Relaxed point defects in Ag2InAlTe2Se2 (C2)

Each is one defect in a periodic cell, named by the atoms that it adds and removes. Nearby atoms may have rearranged, and its site needn't be the most stable one. Unless it was free, the lattice is the bulk crystal's, which may come from another functional.

Al in place of one Te atom (Ag12Al7In6Se12Te11, charge +2, atomic moments summing to 0.6 μB), relaxed in r2SCAN+rVV10:
48
Lattice="-8.9596 5.8969 -4.41 -8.9596 -5.8969 -4.41 -8.6199 0 8.821" pbc="T T T"
Te -13.411 1.716 -6.53
In -17.7 0.07 -4.687
Se -15.627 -1.544 -4.506
Se -11.224 4.515 -4.536
Ag -13.561 0.015 -4.364
Se -11.198 -1.171 -4.348
Al -8.828 -4.041 -2.547
Te -17.674 1.662 -2.356
Al -11.069 -2.431 -2.337
Ag -6.659 -2.511 -2.226
Te -13.434 1.743 -2.234
Al -15.582 3.224 -2.203
Al -6.645 3.178 -2.175
Te -13.004 -4.194 -2.138
Te -8.816 1.724 -2.116
Ag -11.119 3.224 -2.125
Ag -15.369 -2.757 -2.044
Se -19.949 -1.353 -0.162
Se -11.109 -1.374 -0.196
Se -15.57 4.533 -0.177
Ag -17.68 0.03 -0.107
In -13.268 0.141 0.026
In -4.427 0.13 0.005
In -22.077 0.15 -0.01
Ag -13.279 5.842 0.016
Ag -8.893 0.049 0.098
Se -15.434 -1.361 0.229
Se -6.623 -1.349 0.169
Se -10.979 4.561 0.17
Te -17.722 1.793 2.047
Te -13.308 -4.166 2.137
Al -15.432 -2.682 2.237
Ag -10.968 -2.686 2.206
Ag -19.916 -2.584 2.217
Al -19.872 3.272 2.215
Ag -15.377 3.276 2.217
Al -10.952 3.27 2.212
Te -13.1 1.725 2.302
Te -8.816 1.753 2.264
Te -17.631 -4.137 2.401
Se -15.556 -1.382 4.283
Ag -13.257 -0.093 4.402
In -17.636 0.298 4.366
Ag -17.513 5.821 4.434
In -8.781 0.1 4.506
Se -10.946 -1.379 4.57
Se -15.279 4.541 4.647
Te -13.157 1.667 6.526

Al in place of one Te atom (Ag12Al7In6Se12Te11, charge -2, atomic moments summing to 0.4 μB), loosely relaxed in r2SCAN+rVV10:
48
Lattice="-8.9596 5.8969 -4.41 -8.9596 -5.8969 -4.41 -8.6199 0 8.821" pbc="T T T"
Ag -17.658 -0.005 -8.603
Te -13.299 1.718 -6.514
In -17.973 0.363 -4.848
Se -15.788 -1.369 -4.568
Se -11.152 4.595 -4.574
Ag -22.233 0.018 -4.361
In -9.046 0.166 -4.404
Ag -13.608 0.032 -4.282
Se -11.259 -1.205 -4.246
Al -8.837 -4.005 -2.568
Ag -6.671 -2.722 -2.388
Ag -15.507 -2.683 -2.262
Al -10.919 -2.666 -2.262
Te -17.635 1.608 -2.221
Te -13.424 1.798 -2.175
Al -15.617 3.217 -2.214
Ag -11.08 3.3 -2.171
Te -13.183 -4.133 -2.112
Te -8.797 1.724 -2.13
Te -4.541 1.693 -2.148
Al -6.641 3.239 -2.129
Se -11.149 -1.391 -0.187
Se -15.59 4.611 -0.244
Se -19.948 -1.414 -0.129
Ag -8.833 -0.105 0.007
Ag -17.681 -0.016 0.006
In -22.08 0.122 0.05
Se -6.561 -1.463 0.1
Se -15.432 -1.395 0.144
In -13.251 0.127 0.064
In -4.429 0.087 0.131
Se -11.05 4.542 0.224
Te -8.914 1.735 2.101
Te -17.717 1.761 2.136
Ag -15.424 3.286 2.054
Te -13.305 -4.136 2.21
Ag -10.903 -2.691 2.172
Al -15.459 -2.649 2.187
Al -19.832 3.284 2.234
Al -11.038 3.253 2.205
Te -17.552 -4.231 2.334
Ag -19.819 -2.628 2.325
Te -13.168 1.728 2.337
Se -15.47 -1.276 4.149
In -8.788 0.203 4.408
Ag -13.151 -0.007 4.516
Se -10.898 -1.374 4.572
Se -15.176 4.389 4.566

Al in place of one Ag atom (Ag11Al7In6Se12Te12, charge +2), loosely relaxed in r2SCAN+rVV10:
48
Lattice="-8.9596 5.8969 -4.41 -8.9596 -5.8969 -4.41 -8.6199 0 8.821" pbc="T T T"
Te -13.329 1.798 -6.482
Se -15.627 -1.376 -4.587
Se -11.043 4.667 -4.589
Ag -13.349 -0.027 -4.391
Se -11.093 -1.363 -4.282
In -17.791 0.047 -4.344
Te -9.008 -4.246 -2.3
Al -11.153 -2.62 -2.254
Te -13.395 1.729 -2.274
Ag -6.704 -2.653 -2.224
Ag -15.53 -2.628 -2.186
Te -17.671 1.747 -2.186
Al -15.512 3.235 -2.239
Al -6.781 3.244 -2.187
Ag -11.123 3.286 -2.194
Te -13.244 -4.164 -2.113
Te -8.87 1.711 -2.119
Se -11.093 -1.369 -0.213
Se -15.533 4.493 -0.19
Se -20.019 -1.381 -0.135
Ag -17.718 -0.026 -0.041
In -13.268 0.13 0.002
In -22.053 0.267 0.031
In -4.462 0.252 -0.009
Ag -13.267 5.841 0.011
Se -6.531 -1.364 0.13
Ag -8.803 -0.017 0.067
Se -15.446 -1.368 0.196
Se -11.009 4.517 0.186
Te -13.294 -4.166 2.119
Te -17.673 1.72 2.113
Ag -19.851 -2.671 2.231
Al -15.376 -2.621 2.245
Ag -11.002 -2.626 2.174
Te -8.879 1.758 2.192
Al -11.031 3.238 2.231
Al -19.757 3.251 2.177
Ag -15.412 3.304 2.246
Te -17.542 -4.246 2.288
Te -13.16 1.73 2.267
Se -15.447 -1.368 4.265
Al -17.579 -5.81 4.409
Ag -13.166 -0.023 4.403
In -8.73 0.042 4.352
In -17.574 0.165 4.411
Se -10.911 -1.37 4.568
Se -15.489 4.698 4.588
Te -13.234 1.775 6.491

Al in place of one Ag atom (Ag11Al7In6Se12Te12, charge +1, atomic moments summing to 0.5 μB), relaxed in r2SCAN+rVV10:
48
Lattice="-8.9596 5.8969 -4.41 -8.9596 -5.8969 -4.41 -8.6199 0 8.821" pbc="T T T"
Te -13.297 1.806 -6.516
Se -15.639 -1.361 -4.578
Se -11.101 4.694 -4.585
Ag -22.229 0.002 -4.396
Ag -13.355 0.007 -4.409
In -17.8 0.072 -4.382
Se -11.099 -1.344 -4.274
Te -9.026 -4.26 -2.357
Al -11.173 -2.648 -2.269
Te -13.409 1.757 -2.278
Te -13.265 -4.184 -2.169
Ag -6.7 -2.694 -2.228
Ag -15.527 -2.619 -2.165
Te -17.693 1.732 -2.185
Al -15.553 3.236 -2.229
Ag -11.122 3.306 -2.221
Al -6.769 3.274 -2.197
Te -8.867 1.726 -2.117
Se -11.13 -1.402 -0.22
Se -15.529 4.498 -0.178
Se -19.882 -1.423 -0.134
In -4.547 0.145 -0.058
Ag -17.665 -0.009 -0.044
Ag -8.894 -0.015 0.05
In -13.263 0.14 -0.012
Se -6.683 -1.407 0.139
In -21.99 0.149 0.054
Se -15.425 -1.36 0.218
Se -11.013 4.529 0.185
Te -17.664 1.735 2.112
Te -13.284 -4.167 2.17
Ag -11.007 -2.616 2.195
Te -8.854 1.734 2.175
Al -10.982 3.236 2.226
Al -19.75 3.277 2.205
Te -17.528 -4.222 2.306
Ag -19.851 -2.688 2.255
Al -15.358 -2.621 2.263
Te -13.129 1.743 2.256
Ag -15.392 3.313 2.282
Se -15.438 -1.353 4.28
Ag -13.16 0.016 4.417
In -8.714 0.07 4.381
In -17.571 0.178 4.411
Se -10.897 -1.341 4.587
Se -15.432 4.712 4.607
Te -13.251 1.812 6.507
Al -8.625 -0.017 8.776

In in place of one Se atom (Ag12Al6In7Se11Te12, charge +1), relaxed in r2SCAN+rVV10:
48
Lattice="-8.9596 5.8969 -4.41 -8.9596 -5.8969 -4.41 -8.6199 0 8.821" pbc="T T T"
Te -13.421 1.686 -6.498
Se -15.695 -1.397 -4.476
In -17.845 0.094 -4.51
Se -11.224 4.456 -4.484
Se -11.09 -1.4 -4.343
Ag -13.363 -0.041 -4.32
Te -8.88 -4.552 -2.571
Al -10.833 -2.872 -2.469
Te -17.848 1.946 -2.375
Ag -6.812 -2.765 -2.327
Te -13.209 -4.027 -2.172
Te -4.63 1.684 -2.193
Ag -11.343 3.122 -2.171
Al -15.524 3.195 -2.171
Ag -15.634 -2.626 -2.055
Te -8.937 1.681 -2.145
Al -6.741 3.2 -2.077
Te -13.551 1.49 -2.04
Se -19.915 -1.297 -0.221
Ag -17.725 0.184 -0.195
Se -15.545 4.609 -0.239
In -10.835 -1.589 -0.087
Ag -8.355 0.119 0.026
In -22.08 0.17 0.02
Se -6.423 -1.561 0.116
In -4.369 0.115 0.071
Se -11.031 4.498 0.132
Se -15.51 -1.238 0.227
In -13.161 0.04 0.426
Te -13.405 -4.173 2.092
Ag -19.956 -2.621 2.082
Te -17.805 1.739 2.101
Te -9.005 1.704 2.145
Te -17.648 -4.165 2.249
Al -15.539 -2.624 2.182
Al -11.123 3.273 2.202
Ag -15.748 3.527 2.193
Al -19.937 3.222 2.297
Te -13.377 1.993 2.362
Ag -11.228 -2.601 2.572
Ag -17.419 5.506 3.993
Se -15.439 -1.369 4.224
Ag -4.242 0.026 4.283
Ag -13.232 0.105 4.346
In -17.577 0.127 4.36
In -8.764 0.136 4.414
Se -15.165 4.425 4.671
Se -10.986 -1.237 4.765

In in place of one Se atom (Ag12Al6In7Se11Te12, charge +3), loosely relaxed in r2SCAN+rVV10:
48
Lattice="-8.9596 5.8969 -4.41 -8.9596 -5.8969 -4.41 -8.6199 0 8.821" pbc="T T T"
Se -15.76 -1.437 -4.671
Se -11.209 -1.341 -4.472
Se -11.276 4.632 -4.516
In -17.876 0.018 -4.409
Ag -13.569 -0.095 -4.299
Ag -9.193 -5.51 -4.126
Al -10.946 -3.374 -3.336
Ag -6.312 -2.671 -2.521
Ag -15.346 -2.595 -2.309
Al -15.473 3.258 -2.268
Ag -11.121 3.257 -2.26
Al -6.782 3.263 -2.339
Te -13.113 -4.201 -2.212
Te -17.59 1.676 -2.174
Te -13.395 1.673 -2.22
Te -8.889 1.662 -2.184
Te -8.843 -3.807 -1.929
Se -20.101 -1.308 -0.283
Se -15.549 4.456 -0.198
In -4.558 0.131 -0.07
Se -6.564 -1.528 0.016
In -22.251 0.197 -0.039
Se -15.626 -1.338 0.063
Ag -17.916 0.035 0.127
Ag -8.363 0.308 0.115
Se -11.092 4.515 0.088
In -14.076 0.688 0.239
In -10.257 -1.782 0.317
Te -13.308 -4.092 2.046
Ag -19.785 -2.613 1.983
Al -15.459 -2.606 2.117
Al -10.98 3.287 2.134
Te -17.648 1.831 2.172
Te -17.542 -4.177 2.271
Te -21.805 1.607 2.324
Te -8.789 1.844 2.281
Ag -15.271 3.218 2.307
Al -19.791 3.293 2.297
Te -13.002 1.661 2.486
Ag -10.966 -2.97 2.813
Se -15.508 -1.359 4.135
Ag -4.39 -0.034 4.405
In -17.64 0.118 4.352
In -8.704 0.091 4.452
Se -15.543 4.713 4.551
Se -10.937 -1.257 4.724
Ag -13.305 -0.116 4.667
Te -13.213 1.838 6.555

In in place of one Se atom (Ag12Al6In7Se11Te12, charge -1), relaxed in r2SCAN+rVV10:
48
Lattice="-8.9596 5.8969 -4.41 -8.9596 -5.8969 -4.41 -8.6199 0 8.821" pbc="T T T"
Te -13.402 1.701 -6.56
Se -15.702 -1.364 -4.599
In -17.852 0.147 -4.494
Se -11.267 4.391 -4.473
Se -11.149 -1.366 -4.444
In -9.006 0.134 -4.432
Ag -13.405 0.033 -4.321
Te -9 -4.342 -2.465
Al -11.021 -2.616 -2.371
Ag -6.78 -2.736 -2.306
Al -15.53 3.198 -2.255
Te -13.204 -4.112 -2.205
Ag -15.473 -2.581 -2.188
Te -17.672 1.674 -2.184
Te -4.582 1.7 -2.213
Al -6.716 3.187 -2.17
Te -13.499 1.627 -2.104
Te -8.845 1.59 -2.06
Ag -11.172 3.085 -2.088
Se -15.58 4.602 -0.291
Se -20.086 -1.358 -0.228
Ag -13.301 -5.804 -0.004
In -10.746 -1.485 -0.001
Ag -17.898 0.047 0.04
In -22.199 0.159 -0.028
Se -6.514 -1.476 0.083
In -13.256 -0.262 0.081
In -4.401 0.073 0.053
Se -11.067 4.572 0.136
Se -15.69 -1.355 0.208
Ag -8.553 0.077 0.281
Te -13.266 -4.034 2.142
Ag -19.82 -2.694 2.064
Te -13.256 1.773 2.137
Ag -15.478 3.346 2.056
Al -15.51 -2.646 2.18
Te -17.752 1.789 2.15
Te -8.915 1.917 2.242
Al -11.15 3.258 2.155
Te -17.563 -4.265 2.312
Al -19.902 3.237 2.267
Ag -10.907 -2.558 2.515
Se -15.473 -1.358 4.211
Ag -13.276 0.15 4.33
Ag -17.576 5.614 4.315
In -8.779 0.162 4.384
Se -15.285 4.408 4.57
Se -10.988 -1.222 4.754

In in place of one Se atom (Ag12Al6In7Se11Te12, charge -2, atomic moments summing to 0.5 μB), relaxed in r2SCAN+rVV10:
48
Lattice="-8.9596 5.8969 -4.41 -8.9596 -5.8969 -4.41 -8.6199 0 8.821" pbc="T T T"
Te -13.399 1.699 -6.537
Se -15.699 -1.384 -4.591
In -17.847 0.145 -4.472
Se -11.223 4.406 -4.515
Se -11.139 -1.384 -4.379
In -9.011 0.134 -4.411
Ag -13.395 0.012 -4.302
Te -8.97 -4.407 -2.476
Al -10.971 -2.654 -2.295
Ag -6.79 -2.748 -2.255
Al -15.631 3.227 -2.316
Te -13.142 -4.161 -2.213
Ag -15.38 -2.595 -2.151
Te -13.56 1.724 -2.168
Te -4.615 1.681 -2.199
Al -6.719 3.204 -2.189
Te -17.696 1.612 -2.128
Te -8.892 1.726 -2.134
Ag -11.252 3.185 -2.091
Se -15.62 4.602 -0.32
Se -20.087 -1.337 -0.181
Ag -13.335 -5.801 0.008
In -10.648 -1.597 0.049
In -13.041 -0.2 -0.022
In -22.242 0.14 0.003
Se -6.695 -1.389 0.057
Ag -17.8 -0.085 0.069
In -4.453 -0.001 0.064
Se -15.524 -1.324 0.225
Ag -8.688 0.249 0.19
Se -11.075 4.587 0.179
Ag -15.474 3.288 1.995
Ag -19.875 -2.694 2.116
Te -17.755 1.742 2.126
Te -13.219 1.766 2.123
Te -13.296 -4.093 2.188
Al -15.476 -2.633 2.181
Al -11.139 3.281 2.205
Te -17.569 -4.216 2.273
Te -8.883 1.973 2.267
Al -19.887 3.223 2.258
Ag -10.956 -2.595 2.52
Se -15.481 -1.37 4.236
Ag -17.536 5.635 4.226
Ag -13.287 0.157 4.325
In -8.808 0.167 4.367
Se -15.285 4.36 4.53
Se -11.001 -1.237 4.745

In in place of one Te atom (Ag12Al6In7Se12Te11, charge +1), relaxed in r2SCAN+rVV10:
48
Lattice="-8.9596 5.8969 -4.41 -8.9596 -5.8969 -4.41 -8.6199 0 8.821" pbc="T T T"
Te -13.39 1.735 -6.584
In -17.659 -0.011 -4.798
Se -11.246 4.475 -4.564
Se -15.637 -1.655 -4.471
Se -11.331 -1.016 -4.425
Ag -13.778 0.126 -4.359
In -8.966 -3.967 -2.463
Al -11.099 -2.297 -2.45
Te -17.66 1.66 -2.452
Ag -6.465 -2.338 -2.236
Te -8.785 1.719 -2.172
Te -13.436 1.812 -2.237
Al -15.606 3.249 -2.234
Al -6.606 3.175 -2.186
Te -12.905 -4.215 -2.136
Ag -11.07 3.24 -2.085
Ag -15.295 -2.85 -1.966
Se -11.166 -1.337 -0.252
Se -19.938 -1.349 -0.176
Ag -17.699 0.086 -0.179
Se -15.604 4.548 -0.2
In -22.064 0.159 -0.045
In -13.301 0.182 0.011
In -4.41 0.154 0.006
Ag -13.326 5.844 0.046
Ag -8.955 0.076 0.071
Se -15.465 -1.322 0.199
Se -6.632 -1.275 0.17
Se -11 4.586 0.198
Te -17.688 1.813 2.007
Te -13.301 -4.121 2.121
Al -15.443 -2.657 2.198
Ag -10.929 -2.665 2.169
Ag -19.882 -2.541 2.235
Te -8.806 1.773 2.239
Al -19.853 3.262 2.174
Ag -15.332 3.282 2.191
Al -10.952 3.273 2.196
Te -13.075 1.706 2.309
Te -17.619 -4.136 2.373
Se -15.599 -1.37 4.233
In -17.677 0.292 4.31
Ag -17.516 5.686 4.283
Ag -13.299 -0.11 4.425
Se -10.955 -1.372 4.539
In -8.808 0.129 4.479
Se -15.238 4.528 4.629
Te -13.113 1.673 6.514

In in place of one Te atom (Ag12Al6In7Se12Te11, charge +3), relaxed in r2SCAN+rVV10:
48
Lattice="-8.9596 5.8969 -4.41 -8.9596 -5.8969 -4.41 -8.6199 0 8.821" pbc="T T T"
Te -13.3 1.556 -6.382
Se -11.267 4.559 -4.576
Se -15.453 -1.43 -4.525
Se -10.823 -1.627 -4.341
Ag -13.031 -0.247 -4.161
In -17.647 -0.307 -3.853
In -8.468 -3.967 -3.119
Al -11.83 -2.059 -2.26
Te -17.822 1.922 -2.321
Al -15.543 3.238 -2.251
Ag -11.197 3.232 -2.284
Ag -6.258 -2.43 -2.181
Te -13.46 1.674 -2.24
Al -6.721 3.211 -2.162
Ag -15.522 -2.727 -2.096
Te -8.884 1.76 -2.102
Te -13.171 -4.23 -2.021
Se -19.892 -1.27 -0.263
Se -11.198 -1.184 -0.181
Ag -17.639 0.165 -0.191
Se -15.524 4.472 -0.183
Ag -8.797 0.031 0.042
In -22.025 0.188 0.033
In -4.421 0.238 0.012
Se -10.969 4.426 0.146
Se -15.474 -1.304 0.181
Se -6.557 -1.309 0.163
In -13.379 0.275 0.163
Ag -13.241 5.73 0.155
Ag -20.004 -2.657 1.937
Te -17.726 1.742 2.105
Te -13.375 -4.186 2.158
Te -17.651 -4.101 2.235
Al -15.461 -2.643 2.17
Ag -11.24 -2.487 2.188
Te -8.915 1.705 2.208
Al -19.876 3.211 2.249
Al -11.068 3.186 2.235
Te -13.276 1.814 2.423
Ag -15.565 3.425 2.363
Ag -17.515 5.577 3.959
Se -15.474 -1.421 4.269
Ag -13.13 -0.139 4.391
In -8.712 0.057 4.427
In -17.531 0.259 4.421
Se -10.878 -1.421 4.61
Se -15.264 4.646 4.727
Te -13.254 1.675 6.499

In in place of one Te atom (Ag12Al6In7Se12Te11, charge -1), relaxed in r2SCAN+rVV10:
48
Lattice="-8.9596 5.8969 -4.41 -8.9596 -5.8969 -4.41 -8.6199 0 8.821" pbc="T T T"
Te -13.323 1.68 -6.483
In -18.029 0.296 -4.901
Se -15.825 -1.414 -4.551
Se -11.167 4.549 -4.57
In -9.134 0.257 -4.443
Se -11.302 -1.172 -4.26
Ag -13.68 -0.006 -4.226
In -8.634 -3.993 -2.811
Ag -6.308 -2.337 -2.416
Ag -15.376 -2.712 -2.255
Te -17.634 1.623 -2.317
Al -10.823 -2.527 -2.248
Te -4.532 1.695 -2.175
Te -13.434 1.812 -2.188
Al -15.62 3.231 -2.245
Te -13.021 -4.123 -2.111
Te -8.806 1.743 -2.144
Al -6.637 3.231 -2.126
Ag -11.09 3.289 -2.1
Se -15.625 4.623 -0.272
Se -11.153 -1.337 -0.161
Se -19.955 -1.365 -0.137
Ag -17.673 0.005 -0.088
Ag -8.884 0.001 0.044
In -22.098 0.143 0.028
Ag -13.34 -5.85 0.053
Se -15.438 -1.384 0.127
Se -6.582 -1.359 0.111
In -4.393 0.137 0.116
In -13.28 0.158 0.064
Se -11.123 4.557 0.248
Ag -15.431 3.27 1.998
Te -17.747 1.773 2.058
Te -8.877 1.803 2.146
Te -13.327 -4.107 2.204
Al -15.485 -2.65 2.16
Ag -10.901 -2.701 2.159
Al -19.865 3.28 2.208
Al -11.05 3.26 2.224
Te -17.616 -4.192 2.259
Ag -19.86 -2.562 2.296
Te -13.174 1.718 2.353
Se -15.582 -1.246 4.119
Ag -17.316 5.677 4.279
In -8.852 0.162 4.365
Se -10.972 -1.383 4.549
Ag -13.248 -0.045 4.526
Se -15.123 4.334 4.545

In in place of one Te atom (Ag12Al6In7Se12Te11, charge -3), relaxed in r2SCAN+rVV10:
48
Lattice="-8.9596 5.8969 -4.41 -8.9596 -5.8969 -4.41 -8.6199 0 8.821" pbc="T T T"
In -17.519 0.221 -5.086
Se -11.362 4.4 -4.675
Se -15.521 -1.484 -4.586
Ag -13.54 0.231 -4.429
Se -11.241 -1.1 -4.346
Se -19.927 -1.058 -4.16
Ag -9.211 5.168 -3.273
In -8.931 -3.85 -2.754
Te -17.555 1.601 -2.488
Al -11.175 -2.638 -2.415
Te -13.4 -4.071 -2.204
Ag -6.662 -2.611 -2.25
Te -13.389 1.805 -2.185
Te -8.754 1.793 -2.233
Al -6.522 3.218 -2.237
Al -15.57 3.28 -2.213
Ag -15.785 -2.672 -2.079
Ag -11.064 3.351 -1.92
Se -11.24 -1.443 -0.292
Se -15.649 4.674 -0.3
Se -19.956 -1.497 -0.153
Ag -8.949 -0.141 -0.184
Ag -17.763 0.029 -0.223
In -22.082 0.07 -0.062
In -13.363 0.073 0.037
In -4.449 0.126 0.034
Se -6.599 -1.36 0.118
Se -15.558 -1.451 0.314
Te -9.046 1.699 1.886
Te -17.72 1.755 1.997
Al -19.836 3.298 2.008
Ag -15.459 3.373 1.992
Te -13.307 -4.129 2.142
Ag -10.864 -2.721 2.138
Te -21.956 1.772 2.111
Al -11.014 3.328 2.072
Te -13.185 1.825 2.204
Ag -19.603 -2.757 2.353
Al -15.503 -2.679 2.438
Te -17.447 -4.318 3.174
Se -15.309 -1.096 4.23
Ag -4.384 0.016 4.341
Ag -12.877 0.054 4.322
In -17.595 0.209 4.313
Se -10.694 -1.323 4.429
In -8.705 0.706 4.643
Se -15.298 4.483 4.557
Te -13.041 1.688 6.546

In in place of one Te atom (Ag12Al6In7Se12Te11, charge -2, atomic moments summing to 0.5 μB), relaxed in r2SCAN+rVV10:
48
Lattice="-8.9596 5.8969 -4.41 -8.9596 -5.8969 -4.41 -8.6199 0 8.821" pbc="T T T"
Te -13.282 1.721 -6.538
In -17.975 0.339 -4.885
Se -15.784 -1.378 -4.579
Se -11.192 4.547 -4.581
In -9.084 0.212 -4.426
Se -11.302 -1.149 -4.289
Ag -13.659 0.085 -4.284
In -8.748 -3.949 -2.72
Ag -6.471 -2.515 -2.435
Ag -15.52 -2.685 -2.273
Al -10.943 -2.609 -2.318
Te -17.632 1.623 -2.259
Te -13.434 1.816 -2.167
Al -15.621 3.238 -2.232
Te -13.18 -4.104 -2.113
Te -8.792 1.736 -2.138
Te -4.524 1.702 -2.148
Al -6.629 3.239 -2.144
Ag -11.078 3.292 -2.121
Se -15.608 4.649 -0.275
Se -11.164 -1.369 -0.234
Se -19.95 -1.392 -0.144
Ag -8.849 -0.103 -0.007
Ag -17.693 0.013 -0.025
In -22.091 0.134 0.024
Ag -13.308 -5.839 0.061
Se -15.46 -1.391 0.121
Se -6.564 -1.426 0.09
In -13.276 0.135 0.075
In -4.425 0.11 0.136
Se -11.091 4.573 0.233
Ag -15.398 3.296 1.983
Ag -10.893 -2.673 2.109
Te -17.701 1.785 2.106
Te -8.934 1.751 2.072
Te -13.314 -4.093 2.206
Al -15.483 -2.63 2.169
Al -19.823 3.288 2.192
Al -11.057 3.264 2.197
Te -17.568 -4.227 2.334
Ag -19.813 -2.594 2.299
Te -13.171 1.728 2.355
Se -15.493 -1.196 4.087
In -8.808 0.24 4.385
Se -10.892 -1.375 4.533
Ag -13.139 -0.024 4.546
Se -15.148 4.358 4.54
Ag -17.377 5.692 4.488

In in place of one Ag atom (Ag11Al6In7Se12Te12, charge +2), loosely relaxed in r2SCAN+rVV10:
48
Lattice="-8.9596 5.8969 -4.41 -8.9596 -5.8969 -4.41 -8.6199 0 8.821" pbc="T T T"
Te -13.337 1.755 -6.506
Se -15.626 -1.372 -4.587
Se -11.183 4.574 -4.582
In -8.957 -5.777 -4.397
Ag -13.347 -0.033 -4.391
In -8.954 0.169 -4.406
Se -11.089 -1.362 -4.268
In -17.791 0.041 -4.296
Te -13.408 1.726 -2.281
Te -8.986 -4.147 -2.17
Ag -15.523 -2.628 -2.19
Al -11.169 -2.6 -2.23
Ag -6.651 -2.621 -2.218
Al -15.521 3.231 -2.236
Al -6.741 3.228 -2.176
Ag -11.133 3.258 -2.157
Te -13.241 -4.168 -2.12
Te -8.857 1.729 -2.129
Te -17.679 1.752 -2.148
Se -19.98 -1.373 -0.155
Se -11.112 -1.35 -0.194
Se -15.527 4.499 -0.196
Ag -17.689 -0.017 -0.009
Ag -8.825 -0.011 0.038
In -22.036 0.232 0.012
In -13.272 0.15 0.002
In -4.48 0.225 0.001
Ag -13.268 5.853 0.009
Se -6.562 -1.359 0.142
Se -15.429 -1.357 0.18
Se -11.014 4.523 0.189
Te -13.298 -4.166 2.12
Te -17.694 1.732 2.129
Te -17.566 -4.156 2.173
Ag -19.892 -2.625 2.226
Al -15.366 -2.606 2.225
Ag -11.01 -2.623 2.175
Te -8.868 1.757 2.158
Al -19.798 3.235 2.159
Al -11.02 3.231 2.223
Ag -15.404 3.26 2.192
Te -13.142 1.719 2.276
Se -15.454 -1.371 4.256
In -8.729 0.039 4.315
Ag -13.176 -0.031 4.411
Se -10.913 -1.364 4.562
Se -15.357 4.594 4.566
Te -13.215 1.749 6.511

In in place of one Ag atom (Ag11Al6In7Se12Te12, charge +1, atomic moments summing to 0.6 μB), loosely relaxed in r2SCAN+rVV10:
48
Lattice="-8.9596 5.8969 -4.41 -8.9596 -5.8969 -4.41 -8.6199 0 8.821" pbc="T T T"
Te -13.357 1.725 -6.556
Se -15.636 -1.364 -4.566
Se -11.399 4.511 -4.57
Ag -13.359 -0.014 -4.4
In -17.79 0.104 -4.354
In -8.947 0.181 -4.401
Se -11.095 -1.335 -4.245
Te -13.421 1.76 -2.292
Te -8.988 -4.144 -2.228
Ag -15.528 -2.627 -2.168
Al -11.152 -2.627 -2.229
Ag -6.651 -2.626 -2.225
Al -15.557 3.245 -2.218
Al -6.663 3.242 -2.167
Ag -11.116 3.266 -2.155
Te -13.25 -4.174 -2.138
Te -17.689 1.737 -2.137
Te -8.818 1.769 -2.141
Se -19.892 -1.395 -0.152
Se -11.147 -1.365 -0.198
Se -15.54 4.517 -0.179
Ag -17.655 0.006 0.018
Ag -8.91 0.008 0.003
In -21.957 0.185 -0.016
In -13.265 0.177 -0.022
In -4.58 0.165 0.009
Ag -13.267 5.867 0.004
Se -6.684 -1.372 0.156
Se -15.408 -1.331 0.179
Se -10.998 4.545 0.192
Te -13.296 -4.159 2.123
Te -8.859 1.738 2.14
Te -17.725 1.769 2.149
Te -17.56 -4.085 2.195
Al -15.37 -2.594 2.213
Ag -11.008 -2.617 2.185
Al -19.865 3.248 2.183
Al -10.983 3.239 2.217
Ag -15.404 3.253 2.205
Ag -19.915 -2.62 2.26
Te -13.115 1.732 2.26
Se -15.439 -1.349 4.248
Ag -13.153 -0.018 4.398
In -8.723 0.106 4.373
In -17.561 5.787 4.369
Se -10.892 -1.351 4.574
Se -15.126 4.513 4.59
Te -13.197 1.712 6.545

In in place of one Al atom (Ag12Al5In7Se12Te12, charge -2), relaxed in r2SCAN+rVV10:
48
Lattice="-8.9596 5.8969 -4.41 -8.9596 -5.8969 -4.41 -8.6199 0 8.821" pbc="T T T"
Te -13.366 1.748 -6.528
Se -11.029 -1.44 -4.785
Se -15.633 -1.353 -4.645
In -17.79 0.169 -4.565
Se -11.25 4.475 -4.522
Ag -13.232 -0.091 -4.396
Ag -9.13 -5.748 -4.253
Ag -6.796 -2.832 -2.437
Ag -15.344 -2.61 -2.304
Al -15.548 3.132 -2.271
Te -13.211 -4.274 -2.197
Te -9.238 -3.972 -2.194
Te -17.625 1.551 -2.154
Te -13.421 1.596 -2.195
Te -8.773 1.574 -2.231
Te -4.53 1.709 -2.218
Ag -11.085 3.083 -2.217
Al -6.676 3.182 -2.208
In -11.45 -1.817 -1.935
Se -19.939 -1.249 -0.327
Se -15.611 4.456 -0.277
Ag -13.307 5.794 -0.086
In -4.52 0.028 0.048
Se -6.616 -1.572 0.058
Se -15.301 -1.415 0.148
Ag -17.548 -0.093 0.097
In -22.144 0.112 0.073
Ag -8.664 0.068 0.1
Se -10.978 4.505 0.051
In -13.183 0.184 0.248
Se -10.976 -0.943 0.877
Ag -19.703 -2.755 1.789
Te -13.326 -4.326 2.131
Al -15.393 -2.732 2.148
Te -17.679 1.834 2.076
Al -11.011 3.292 2.112
Te -17.479 -4.326 2.193
Te -8.789 1.931 2.194
Te -13.271 2.014 2.344
Al -19.848 3.261 2.255
Ag -15.551 3.552 2.3
Ag -10.996 -2.947 2.502
Se -15.399 -1.378 4.121
In -17.617 0.076 4.227
In -8.781 0.083 4.267
Ag -13.186 0.095 4.357
Se -10.967 -1.335 4.665
Se -15.417 4.65 4.713
